Relaxed structures: amorphous SiO2/HfO2 with an oxide layer of 75% Ti and 25% Ra

Each slab has the added oxide between SiO2 below and HfO2 above. Learned potentials melted, quenched and relaxed it. DFT then relaxed only its middle, for up to 12 steps.

A slab (Hf24O110Ra2Si24Ti6), relaxed in r2SCAN:
166
Lattice="10.5 0 0 0 10.5 0 0 0 29" pbc="T T F"
O 1.223 1.496 5.232
O 0.797 4.043 5.225
O 8.543 4.627 5.201
O 10.306 6.548 5.223
O 3.434 2.932 5.516
O 5.775 4.204 5.462
O 0.224 9.252 5.561
Si 10.056 5 5.705
Si 1.808 2.898 5.841
Si 1.114 0.074 6.013
Si 7.151 4.893 6.025
O 6.842 6.506 6.057
O 2.092 7.518 6.053
Si 0.482 7.724 6.105
O 2.669 10.062 6.066
Si 4.738 3.371 6.419
O 4.549 8.046 6.363
Si 3.081 8.616 6.701
Si 5.918 7.465 6.994
O 5.706 2.26 7.189
O 10.038 4.964 7.336
O 0.391 0.531 7.381
O 1.788 3.089 7.478
O 7.397 4.171 7.471
O 6.677 8.809 7.476
O 8.363 1.619 7.566
O 4.088 4.281 7.615
O 0.072 7.45 7.68
Si 7.131 2.637 7.956
Si 9.507 0.617 8.189
O 1.87 5.605 8.34
O 5.611 6.534 8.286
O 2.691 8.867 8.266
O 8.942 9.605 8.293
Si 2.647 4.184 8.351
Si 0.286 5.98 8.361
Si 7.537 9.067 8.821
O 6.93 2.651 9.562
O 7.654 7.639 9.556
O 9.77 1.099 9.695
Si 6.502 6.483 9.684
O 6.793 10.186 9.716
Si 2.232 8.889 9.82
O 3.144 3.931 9.874
O 10.172 6.086 9.859
O 7.312 5.145 10.07
O 0.713 8.441 10.22
O 2.409 10.45 10.234
O 1.045 2.855 10.481
Si 7.494 3.68 10.684
Si 10.175 2.128 10.838
O 3.209 8.02 10.771
O 9.043 3.279 11.003
O 5.604 6.803 10.97
Si 0.035 7.19 11.026
Si 2.478 3.207 11.148
Si 6.359 10.278 11.257
O 4.773 10.201 11.44
Si 3.272 0.347 11.538
O 3.395 1.94 11.558
O 7.026 1.043 11.951
O 1.068 6.51 12.024
O 9.256 7.679 11.978
O 6.89 8.938 11.998
O 6.754 3.563 12.138
Ti 4.38 7.522 12.062
O 10.486 1.288 12.196
O 2.275 4.005 12.518
O 3.768 6.095 12.805
Si 8.215 8.567 12.842
O 2.629 10.186 12.839
Si 6.959 2.224 13.05
Ti 1.981 5.603 13.331
O 8.824 9.915 13.438
Ti 10.012 0.764 13.835
O 8.438 2.254 13.774
O 0.158 4.943 13.968
O 4.863 8.2 13.956
O 5.813 1.992 14.134
O 2.157 7.747 14.161
O 7.559 7.814 14.184
Ti 9.696 3.547 14.533
Ti 2.279 9.595 14.544
O 0.565 10.054 14.748
O 0.261 2.17 14.906
Si 6.176 8.39 14.899
O 3.507 0.58 15.249
O 2.605 5.442 15.174
O 6.296 9.88 15.539
Ti 5.197 0.959 15.55
Hf 3.601 7.096 15.611
Ra 10.08 6.838 15.691
O 9.105 4.136 16.066
O 5.724 7.515 16.205
O 2.692 8.792 16.252
Ra 2.415 3.156 16.736
O 5.302 2.012 16.995
O 3.538 6.915 17.632
O 0.493 5.025 17.84
O 8.056 7.541 17.907
O 4.427 4.478 17.997
O 7.555 4.872 18.043
O 0.613 7.595 18.035
Hf 6.193 8.664 18.022
Hf 9.407 3.798 18.104
O 4.377 9.684 18.087
O 7.79 9.987 18.065
O 0.772 10.022 18.153
Hf 2.441 8.646 18.301
O 7.937 2.356 18.436
Hf 6.076 3.465 18.391
O 0.118 2.288 18.495
Hf 9.543 8.803 18.643
O 2.758 1.767 19.039
O 5.862 7.207 19.317
Hf 4.068 5.869 19.416
Hf 0.989 0.919 19.537
Hf 0.781 6.083 19.544
Hf 7.687 6.187 19.545
Hf 4.264 0.616 19.555
Hf 7.589 0.792 19.584
O 5.792 1.947 19.721
O 2.479 7.284 19.807
O 2.411 4.779 20.016
O 9.424 4.763 19.962
O 9.471 7.377 20.01
O 2.553 9.936 20.046
O 6.079 9.896 19.984
O 9.469 10.318 20.038
O 5.994 4.755 20.06
O 0.72 0.674 21.678
O 4.227 0.671 21.672
O 7.732 0.671 21.673
O 0.73 5.926 21.686
O 4.236 5.926 21.678
O 7.731 5.924 21.681
O 0.728 3.4 21.876
O 4.231 3.397 21.863
O 7.73 3.396 21.872
O 0.726 8.646 21.878
O 4.227 8.646 21.871
O 7.73 8.643 21.874
Hf 2.481 4.516 22.162
Hf 5.981 4.515 22.16
Hf 9.478 4.516 22.168
Hf 2.476 9.763 22.161
Hf 5.979 9.759 22.155
Hf 9.476 9.763 22.162
Hf 0.727 1.928 23.262
Hf 4.229 1.928 23.254
Hf 7.727 1.923 23.259
Hf 0.728 7.179 23.272
Hf 4.229 7.177 23.265
Hf 7.728 7.176 23.268
O 2.476 0.636 23.629
O 5.979 0.632 23.624
O 9.474 0.633 23.635
O 2.487 5.884 23.637
O 5.979 5.881 23.638
O 9.477 5.883 23.644
O 2.482 3.076 23.684
O 5.976 3.074 23.685
O 9.476 3.075 23.692
O 2.478 8.327 23.692
O 5.978 8.325 23.688
O 9.476 8.327 23.696

A slab (Hf24O110Ra2Si24Ti6), relaxed in r2SCAN:
166
Lattice="10.5 0 0 0 10.5 0 0 0 29" pbc="T T F"
O 4.267 8.167 5.145
O 5.078 5.465 5.198
O 4.216 2.88 5.273
O 3.462 0.288 5.388
O 9.48 2.924 5.585
O 6.843 3.628 5.637
O 1.594 2.156 5.667
Si 5.203 6.975 5.824
O 1.657 8.867 5.784
Si 3.172 1.799 5.944
Si 5.261 3.991 5.898
O 6.788 7.422 5.926
Si 3.259 9.254 5.895
O 10.28 0.239 6.02
O 8.656 5.58 6.107
Si 0.085 1.847 6.216
Si 8.335 3.964 6.212
O 9.494 8.159 6.156
Si 0.212 9.227 6.507
Si 8.275 7.118 6.588
O 4.516 6.729 7.264
O 4.916 3.97 7.51
O 3.715 9.208 7.465
O 3.427 1.845 7.555
O 0.013 2.103 7.818
O 8.313 3.641 7.792
O 0.502 9.185 8.126
O 8.092 7.309 8.208
Si 3.869 7.798 8.263
Si 4.4 2.756 8.484
Si 9.313 2.744 8.686
O 2.362 7.375 8.691
O 5.733 1.923 8.879
Si 1.159 8.265 9.269
O 4.671 7.735 9.637
O 8.25 1.953 9.65
O 10.126 3.772 9.671
Si 8.807 7.321 9.692
O 10.447 7.278 9.745
O 3.59 3.154 9.793
Si 6.734 2.492 10.054
O 6.659 4.165 10.102
O 1.811 9.194 10.415
O 8.414 8.664 10.48
O 8.381 6.053 10.631
O 1.387 2.264 10.915
Si 0.477 3.609 11.018
O 3.489 0.748 11.075
Si 3.008 2.308 11.057
Si 6.989 5.357 11.15
Si 4.528 7.256 11.191
O 1.444 4.886 11.351
O 6.011 6.629 11.392
O 6.149 2.1 11.483
Si 2.846 9.802 11.53
O 3.594 6.059 11.761
O 3.961 8.643 11.855
Si 8.351 9.406 11.923
O 7.074 10.338 11.866
O 9.816 10.06 12.243
O 3.351 3.322 12.291
O 10.042 3.562 12.323
Si 2.721 4.842 12.43
O 7.157 4.724 12.637
O 1.911 10.099 12.787
Ti 6.099 0.933 12.99
Ra 10.288 6.607 13.181
O 8.158 8.354 13.165
Si 0.44 10.244 13.423
O 4.595 0.087 13.626
O 8.131 2.432 13.556
Si 6.949 3.543 13.723
O 5.659 2.604 13.938
O 2.259 5.08 13.938
O 0.327 1.256 14.018
Ti 9.872 2.838 14.008
O 7.12 0.196 14.462
O 0.323 9.055 14.524
O 5.679 8.426 14.742
O 10.224 4.524 14.825
Ti 7.462 8.723 14.864
Si 4.525 9.585 14.921
O 3.03 8.984 15.143
O 7.165 4.197 15.181
O 8.045 7.051 15.477
O 1.257 6.797 15.687
Ti 1.216 4.873 15.836
O 9.294 2.298 15.86
O 1.632 3.025 15.944
Ti 1.495 8.554 16.058
Hf 7.737 1.092 16.192
Ti 7.076 5.684 16.194
O 4.919 10.396 16.278
Ra 4.34 2.902 16.409
O 8.284 9.673 16.361
O 5.361 5.909 16.473
O 0.607 10.341 16.81
Hf 0.408 1.814 16.924
O 0.292 4.855 17.519
O 6.54 1.683 17.64
O 2.856 4.957 17.694
O 7.957 5.156 17.736
O 2.727 8.45 17.739
O 0.277 7.928 17.803
O 3.019 0.97 17.927
O 8.979 1.028 18.02
Hf 4.263 9.828 18.124
O 5.283 8.039 18.151
Hf 9.57 9.562 18.156
O 8.265 7.942 18.255
Hf 4.516 6.091 18.363
Hf 9.61 6.312 18.363
O 5.371 4.263 18.651
O 0.748 2.537 18.771
Hf 1.751 4.508 19.276
Hf 7.383 1.117 19.402
O 5.878 10.157 19.383
Hf 1.712 8.088 19.48
Hf 6.773 8.24 19.547
O 0.613 9.896 19.519
Hf 1.975 1.1 19.586
Hf 7.051 4.678 19.567
O 0.634 6.25 19.697
O 3.123 6.42 19.898
O 5.944 6.404 19.85
O 8.361 9.856 19.939
O 2.923 2.91 20.033
O 8.044 2.916 19.991
O 8.504 6.146 20.05
O 3.151 9.776 19.989
O 1.906 1.111 21.642
O 7.156 1.108 21.642
O 1.906 4.609 21.643
O 7.153 4.61 21.644
O 1.906 8.11 21.641
O 7.156 8.105 21.641
O 4.433 1.11 21.843
O 9.686 1.107 21.842
O 4.434 4.612 21.842
O 9.683 4.604 21.843
O 4.434 8.11 21.84
O 9.684 8.107 21.839
Hf 3.323 2.861 22.126
Hf 8.573 2.855 22.128
Hf 3.322 6.361 22.127
Hf 8.573 6.356 22.126
Hf 3.323 9.859 22.127
Hf 8.574 9.858 22.126
Hf 0.662 1.105 23.229
Hf 5.909 1.108 23.229
Hf 0.659 4.604 23.229
Hf 5.908 4.61 23.23
Hf 0.658 8.106 23.228
Hf 5.911 8.108 23.228
O 1.957 2.857 23.6
O 7.204 2.857 23.598
O 1.957 6.359 23.6
O 7.207 6.361 23.601
O 1.957 9.857 23.6
O 7.206 9.861 23.598
O 4.763 2.862 23.655
O 10.016 2.855 23.654
O 4.766 6.362 23.654
O 10.017 6.356 23.651
O 4.765 9.858 23.653
O 10.016 9.856 23.653

A slab (Hf24O110Ra2Si24Ti6), relaxed in r2SCAN:
166
Lattice="10.5 0 0 0 10.5 0 0 0 29" pbc="T T F"
O 6.141 0.869 5.144
O 5.346 5.989 5.322
O 4.824 8.987 5.265
O 8.602 1.873 5.431
O 6.362 3.542 5.371
O 3.577 0.885 5.764
Si 7.016 2.098 5.771
Si 4.957 0.007 5.872
O 0.947 1.643 5.905
O 10.083 3.88 5.894
Si 5.143 7.518 5.932
O 1.465 5.712 5.998
O 9.335 6.486 5.955
Si 9.977 2.309 6.24
Si 5.979 4.816 6.3
O 6.708 7.78 6.412
Si 10.425 5.354 6.45
Si 2.174 0.802 6.585
O 1.809 9.721 6.557
Si 7.979 6.825 6.83
O 3.753 7.246 6.795
O 7.331 5.355 7.02
Si 2.366 6.455 7.149
O 6.782 2.084 7.383
O 5.356 10.391 7.47
O 5.014 4.557 7.581
O 1.222 7.476 7.694
O 9.706 1.882 7.786
Si 1.21 9.049 7.904
O 10.347 5.186 8.066
Si 6.513 0.741 8.241
O 2.41 1.189 8.181
O 8.545 7.534 8.15
O 10.334 9.829 8.179
O 2.702 5.34 8.276
O 7.905 10.429 8.259
Si 9.359 0.531 8.62
Si 4.13 4.897 8.897
O 2.067 9.38 9.239
Si 2.381 0.43 9.592
Si 0.064 5.109 9.681
Si 8.46 7.188 9.729
O 6.153 0.898 9.804
O 4.052 3.586 9.848
O 4.57 6.148 9.856
O 9.365 1.119 10.126
O 0.109 3.559 10.098
O 6.947 6.844 10.116
O 9.237 5.856 10.212
O 3.726 0.381 10.413
O 1.355 1.222 10.519
O 1.279 5.901 10.488
O 9.085 8.454 10.538
Si 0.01 2.095 10.763
Si 5.766 6.172 10.968
Si 5.159 0.705 11.064
Si 4.57 3.551 11.409
O 5.796 4.625 11.484
O 2.704 8.009 11.598
O 5.166 2.123 11.829
Si 1.613 6.825 11.783
Si 9.478 8.464 12.119
O 5.222 10.013 12.154
O 3.274 3.823 12.333
O 5.716 7.032 12.341
O 10.374 2.183 12.35
O 0.26 7.501 12.377
Ti 3.52 9.315 12.651
O 9.819 9.898 12.741
O 8.218 7.886 12.928
O 2.325 0.089 13.103
O 2.119 5.987 13.115
Ti 0.512 0.723 13.292
Si 6.87 7.197 13.504
Si 2.676 4.511 13.68
O 7.283 5.826 14.229
O 3.582 8.378 14.198
O 1.523 3.69 14.463
O 6.308 8.235 14.606
O 3.917 4.8 14.672
O 0.051 1.076 14.891
Ti 1.797 7.51 14.908
O 0.98 8.943 15.294
O 0.712 6.198 15.468
Ti 4.827 7.709 15.671
Ra 8.78 9.514 15.676
O 8.944 4.247 15.895
Ti 7.781 5.586 16.029
Hf 0.451 4.354 16.122
O 3.035 7.121 16.307
O 5.625 6.102 16.373
O 8.85 6.935 16.418
Ti 4.167 4.613 16.516
Ra 2.153 1.071 16.603
O 4.813 2.995 16.953
O 2.389 4.535 16.963
O 5.178 8.585 17.08
O 0.242 2.89 17.729
O 10.443 0.141 17.932
O 7.488 0.39 18.039
O 4.245 0.451 18.092
O 7.54 2.902 18.131
O 0.283 5.46 18.07
O 7.441 5.573 18.105
Hf 2.194 6.608 18.134
O 7.527 8.106 18.244
Hf 5.824 1.711 18.328
O 4.159 5.51 18.311
O 0.655 7.969 18.443
Hf 9.186 1.754 18.459
Hf 5.765 7.012 18.493
Hf 9.262 6.98 18.538
O 3.366 8.019 18.9
O 2.337 3.125 19.576
Hf 0.592 4.106 19.593
Hf 0.353 9.655 19.605
Hf 4.044 9.73 19.643
O 5.592 3.216 19.676
Hf 7.479 4.295 19.68
Hf 7.457 9.576 19.673
O 9.3 3.216 19.891
Hf 3.892 4.248 19.905
O 5.721 8.54 19.874
O 9.208 8.523 19.944
O 2.152 5.638 20.04
O 5.821 0.547 20.099
O 9.211 0.527 20.114
O 5.841 5.728 20.149
O 9.136 5.708 20.1
O 2.176 10.456 20.073
O 0.474 2.18 21.737
O 3.968 2.182 21.735
O 7.476 2.179 21.734
O 0.473 7.429 21.732
O 3.968 7.431 21.732
O 7.476 7.43 21.729
O 0.479 4.902 21.928
O 3.976 4.905 21.927
O 7.478 4.903 21.921
O 0.477 10.153 21.927
O 3.976 10.157 21.926
O 7.477 10.155 21.928
Hf 2.226 0.774 22.219
Hf 5.727 0.771 22.218
Hf 9.228 0.771 22.219
Hf 2.226 6.022 22.218
Hf 5.728 6.021 22.213
Hf 9.229 6.02 22.215
Hf 0.477 3.436 23.321
Hf 3.976 3.439 23.318
Hf 7.478 3.438 23.314
Hf 0.476 8.684 23.317
Hf 3.975 8.688 23.316
Hf 7.477 8.684 23.315
O 2.225 2.146 23.691
O 5.726 2.147 23.686
O 9.227 2.144 23.69
O 2.229 4.588 23.748
O 5.729 4.587 23.742
O 9.226 4.587 23.744
O 2.224 7.396 23.687
O 5.726 7.395 23.681
O 9.226 7.393 23.684
O 2.228 9.838 23.746
O 5.726 9.835 23.744
O 9.227 9.834 23.746

A slab (Hf24O110Ra2Si24Ti6), relaxed in r2SCAN:
166
Lattice="10.5 0 0 0 10.5 0 0 0 29" pbc="T T F"
O 1.266 4.502 5.2
O 0.423 7.21 5.309
O 9.204 5.132 5.377
O 2.024 1.841 5.526
O 6.231 4.824 5.565
O 7.524 7.031 5.634
O 1.295 9.807 5.593
O 9.134 9.117 5.748
O 6.347 9.361 5.715
Si 0.225 5.643 5.765
O 3.734 3.728 5.909
Si 2.143 3.384 6.029
Si 7.704 5.474 5.972
Si 0.193 8.676 6.034
O 3.873 10.435 6.117
Si 7.675 8.526 6.195
Si 2.305 0.413 6.259
Si 4.957 4.532 6.594
Si 5.14 9.681 6.79
O 4.251 5.845 7.232
O 0.579 5.734 7.359
O 7.866 5.01 7.52
O 4.654 8.32 7.53
O 1.551 3.405 7.571
O 0.396 8.59 7.625
O 2.048 0.667 7.843
O 5.615 3.677 7.811
O 7.579 8.41 7.821
O 5.914 10.472 7.992
O 7.849 2.363 8.26
Si 7.139 3.821 8.34
Si 4.088 7.032 8.319
Si 1.022 4.642 8.483
O 2.556 7.418 8.67
Si 7.001 9.549 8.815
Si 1.189 8.236 8.973
O 10.095 4.047 9.188
O 8.176 0.015 9.339
Si 1.688 0.668 9.399
Si 7.702 1.516 9.603
O 0.394 1.576 9.594
O 1.941 4.913 9.741
O 4.869 6.746 9.697
O 1.468 9.616 9.787
O 7.202 4.307 9.872
O 0.273 7.411 10.051
O 6.433 8.806 10.107
O 6.229 1.603 10.273
Si 10.209 2.869 10.25
O 2.774 1.28 10.482
O 8.7 2.262 10.628
Si 5.804 7.501 10.778
O 6.78 6.343 11.339
Si 6.902 4.747 11.376
Si 10.201 7.465 11.53
O 8.869 8.412 11.711
Si 5.94 2.097 11.794
O 0.062 3.063 11.826
O 5.707 3.716 11.844
Si 3.094 0.933 12.03
O 5.063 8.111 12.069
O 10.173 5.997 12.201
O 9.838 0.381 12.331
O 2.844 9.865 12.267
O 4.639 1.322 12.352
Ra 2.214 4.435 12.38
O 8.11 4.458 12.45
O 7.174 1.632 12.716
Ti 9.076 2.017 12.674
O 0.484 8.456 12.694
Si 9.569 9.4 12.834
O 2.783 7.09 12.91
O 2.249 1.706 13.203
Si 4.362 7.336 13.323
Si 9.107 5.426 13.36
O 5.19 6.011 13.625
Ti 2.297 8.83 13.601
O 8.474 6.748 14.02
O 8.899 9.387 14.303
O 9.13 2.074 14.382
O 9.828 4.492 14.429
O 4.041 8.592 14.354
Ra 6.119 10.44 14.736
O 1.484 9.959 14.779
Ti 2.01 1.171 15.021
O 4.358 3.734 14.977
Ti 5.269 5.091 15.294
O 7.197 4.599 15.358
Ti 8.861 7.872 15.416
Ti 8.49 3.429 15.568
O 3.663 1.101 15.782
O 3.888 6.325 15.843
O 0.06 7.346 15.836
O 0.9 2.141 16.013
O 7.165 2.075 16.032
O 7.067 7.794 16.058
O 9.092 3.211 17.384
O 5.694 5.498 17.543
O 9.019 8.411 17.498
O 5.7 0.263 17.615
O 1.852 0.327 17.676
Hf 3.777 1.358 17.734
O 1.792 5.578 17.67
Hf 3.668 6.625 17.663
O 9.054 0.665 17.811
O 8.948 5.911 17.751
Hf 0.26 7.064 17.806
Hf 0.301 1.786 17.895
Hf 7.243 1.761 17.937
Hf 7.19 7.081 17.898
O 2.285 8.065 18.04
O 5.199 2.708 18.271
O 2.455 2.737 18.369
O 5.114 7.936 18.35
Hf 9.021 4.458 19.145
Hf 1.847 4.395 19.249
Hf 5.671 4.392 19.223
Hf 1.845 9.617 19.229
Hf 9.029 9.637 19.154
O 0.155 3.211 19.346
O 7.395 3.232 19.341
Hf 5.67 9.605 19.261
O 0.184 8.44 19.376
O 7.356 8.452 19.395
O 3.77 5.375 19.547
O 3.774 0.119 19.556
O 7.26 0.45 19.715
O 0.279 0.466 19.707
O 0.216 5.725 19.703
O 7.232 5.718 19.705
O 2.012 4.511 21.349
O 9.012 4.506 21.349
O 2.007 9.757 21.349
O 5.515 4.503 21.352
O 5.513 9.753 21.354
O 9.003 9.756 21.352
O 2.01 7.033 21.535
O 5.509 7.027 21.542
O 9.007 7.031 21.539
O 2.012 1.781 21.55
O 5.512 1.778 21.557
O 9.01 1.781 21.553
Hf 0.259 0.667 21.838
Hf 3.76 0.667 21.845
Hf 7.261 0.664 21.846
Hf 0.258 5.916 21.827
Hf 3.758 5.914 21.832
Hf 7.259 5.912 21.832
Hf 5.514 3.249 22.939
Hf 2.012 3.253 22.935
Hf 9.014 3.252 22.937
Hf 2.008 8.497 22.928
Hf 5.51 8.494 22.933
Hf 9.008 8.495 22.931
O 0.261 4.542 23.3
O 3.759 4.54 23.304
O 7.264 4.539 23.307
O 0.255 9.786 23.303
O 3.755 9.785 23.307
O 7.257 9.783 23.312
O 0.263 2.101 23.366
O 3.761 2.101 23.371
O 7.263 2.099 23.373
O 0.26 7.346 23.354
O 3.756 7.345 23.358
O 7.259 7.343 23.359

A slab (Hf24O110Ra2Si24Ti6), relaxed in r2SCAN:
166
Lattice="10.5 0 0 0 10.5 0 0 0 29" pbc="T T F"
O 4.432 2.27 5.112
O 1.666 3.479 5.229
O 6.175 0.134 5.397
O 7.003 2.709 5.53
O 9.395 3.806 5.456
Si 5.783 1.675 5.839
Si 3.135 2.977 5.845
O 8.606 9.774 5.781
O 7.207 5.324 6.072
O 6.801 7.912 6.054
O 0.163 8.031 6.104
Si 0.353 3.848 6.18
Si 7.929 3.869 6.183
Si 7.053 9.508 6.223
O 0.58 0.2 6.337
O 3.737 4.37 6.41
Si 10.016 9.482 6.52
O 2.503 6.864 6.557
O 0.433 5.36 6.797
O 2.725 1.775 6.85
Si 6.63 6.561 6.959
Si 0.928 6.899 7.01
Si 3.577 5.791 7.156
O 5.041 6.431 7.247
Si 1.262 1.297 7.34
O 0.365 2.667 7.327
O 5.627 1.62 7.473
O 8.175 3.65 7.769
O 6.676 9.743 7.796
O 9.646 9.429 8.088
O 7.392 6.573 8.403
Si 6.426 0.661 8.531
O 2.892 5.455 8.587
O 0.65 7.372 8.565
O 1.536 0.612 8.769
O 7.923 1.244 8.794
Si 8.22 2.804 9.129
O 2.518 2.964 9.275
Si 10.133 8.402 9.278
O 4.895 4.362 9.634
Si 3.275 4.337 9.669
O 9.602 3.033 9.899
Si 7.381 7.104 9.914
O 5.729 0.44 9.966
Si 2.102 1.57 10.04
O 8.887 7.653 9.964
O 7.095 3.257 10.194
O 6.398 8.302 10.356
O 0.432 8.865 10.643
Si 6.121 4.427 10.712
O 6.944 5.819 10.816
O 3.376 1.281 11.002
O 0.902 1.732 11.128
O 2.859 4.537 11.225
Ti 6.233 9.816 11.332
Si 10.215 2.804 11.373
O 1.384 6.588 11.727
O 0.305 4.209 11.895
Si 0.462 7.89 11.945
O 7.913 10.228 11.933
O 5.463 3.985 12.111
Si 1.645 5.06 12.194
Hf 4.457 2.311 12.336
O 9.485 7.377 12.403
O 9.17 2.256 12.488
O 6.094 1.341 12.741
O 4.968 9.42 12.673
Ti 7.872 1.116 13.111
O 7.058 8.127 13.257
O 1.042 8.664 13.263
O 2.13 4.822 13.693
Si 8.507 7.582 13.66
Si 5.674 8.652 13.914
O 3.542 2.414 14.049
O 8.345 6.194 14.439
O 4.855 7.422 14.509
O 9.268 8.712 14.607
Si 0.364 8.399 14.72
O 8.056 0.815 14.888
Hf 3.172 4.07 15.23
O 5.906 9.677 15.165
O 0.413 6.886 15.375
O 5.087 4.496 15.605
Ra 3.431 0.267 15.702
O 1.283 9.179 15.785
O 10.014 4.218 15.947
Ti 9.239 5.712 15.976
O 3.001 5.951 16.004
O 6.006 1.977 16.162
Hf 4.958 6.509 16.257
Ti 6.745 0.351 16.394
Ra 10.068 1.707 16.497
O 7.374 5.276 16.823
O 2.709 3.055 16.906
Hf 1.87 7.365 16.881
Hf 6.191 3.627 17.27
O 3.745 7.943 17.341
O 9.262 6.819 17.574
O 6.165 7.605 17.605
O 5.212 0.091 17.687
O 8.037 0.056 17.711
O 8.009 2.795 17.814
O 4.901 5.337 17.995
O 1.79 1.255 18.216
O 1.146 6.093 18.224
O 1.244 8.72 18.354
Si 2.857 2.572 18.538
Hf 7.412 6.44 18.543
O 4.588 2.685 18.649
Ti 10.131 7.847 18.956
Hf 4.745 8.042 19.197
O 8.289 8.139 19.315
O 6.696 4.313 19.43
O 2.565 3.96 19.453
O 10.084 4.123 19.53
Hf 4.949 0.625 19.563
Hf 8.361 3.045 19.701
Ti 0.996 5.148 19.744
O 3.439 9.532 19.694
Hf 8.149 10.156 19.702
Hf 1.573 10.318 19.656
Hf 4.604 4.834 19.825
O 6.144 9.459 19.852
O 10.147 9.532 19.909
O 9.581 1.475 20.069
O 3.41 6.564 20.083
O 6.087 6.684 20.118
O 3.058 1.5 20.16
O 6.768 1.496 20.158
O 10.312 6.643 20.269
O 1.296 0.147 21.813
O 8.303 0.146 21.814
O 4.797 0.151 21.813
O 1.295 5.396 21.814
O 4.794 5.399 21.812
O 8.303 5.398 21.814
O 1.295 2.675 22.009
O 4.792 2.678 22.006
O 8.293 2.675 22.011
O 1.292 7.925 22.013
O 4.792 7.926 22.01
O 8.289 7.924 22.012
Hf 3.043 1.563 22.297
Hf 6.542 1.565 22.298
Hf 10.044 1.562 22.297
Hf 3.041 6.814 22.299
Hf 6.54 6.813 22.3
Hf 10.041 6.812 22.3
Hf 1.295 4.148 23.398
Hf 4.793 4.149 23.397
Hf 8.296 4.149 23.398
Hf 1.293 9.399 23.399
Hf 4.792 9.4 23.398
Hf 8.293 9.398 23.399
O 3.042 0.194 23.77
O 6.544 0.194 23.768
O 10.044 0.192 23.771
O 3.045 3.003 23.823
O 6.541 3.004 23.822
O 10.044 3.002 23.821
O 3.042 5.444 23.771
O 6.544 5.443 23.769
O 10.045 5.443 23.773
O 3.043 8.254 23.824
O 6.538 8.252 23.826
O 10.04 8.252 23.823
